Relaxed crystal structures

GaS (R3m), relaxed in HSE06+D3:
{"group": "R3m", "cell": {"a": 3.56, "c": 22.761}, "sites": [["Ga", "3a", 0, 0, 0], ["Ga", "3a", 0, 0, 0.1071], ["S", "3a", 0, 0, 0.2864], ["S", "3a", 0, 0, 0.4873]]}

BS (R3m), relaxed in HSE06+D3:
{"group": "R3m", "cell": {"a": 3.007, "c": 20.163}, "sites": [["B", "3a", 0, 0, 0], ["B", "3a", 0, 0, 0.0851], ["S", "3a", 0, 0, 0.2919], ["S", "3a", 0, 0, 0.4598]]}

BSe (R3m), relaxed in HSE06+D3:
{"group": "R3m", "cell": {"a": 3.204, "c": 20.853}, "sites": [["B", "3a", 0, 0, 0], ["B", "3a", 0, 0, 0.0817], ["Se", "3a", 0, 0, 0.2891], ["Se", "3a", 0, 0, 0.4592]]}

BS (P63/mmc), relaxed in HSE06+D3:
{"group": "P6_3/mmc", "cell": {"a": 3.008, "c": 13.43}, "sites": [["B", "4f", "1/3", "2/3", 0.1861], ["S", "4f", "1/3", "2/3", 0.624]]}

BS (C2/m), relaxed in HSE06+D3:
{"group": "C2/m", "cell": {"a": 14.002, "b": 3.02, "c": 8.198, "beta": 110.31}, "sites": [["B", "4i", 0.0584, 0, 0.0802], ["B", "4i", 0.273, 0, 0.695], ["B", "4i", 0.3609, 0, 0.5956], ["S", "4i", 0.0502, 0, 0.3147], ["S", "4i", 0.3172, 0, 0.3476], ["S", "4i", 0.3597, 0, 0.9351]]}

BTe (P63/mmc), relaxed in HSE06+D3:
{"group": "P6_3/mmc", "cell": {"a": 3.505, "c": 14.662}, "sites": [["B", "4e", 0, 0, 0.192], ["Te", "4f", "1/3", "2/3", 0.1218]]}
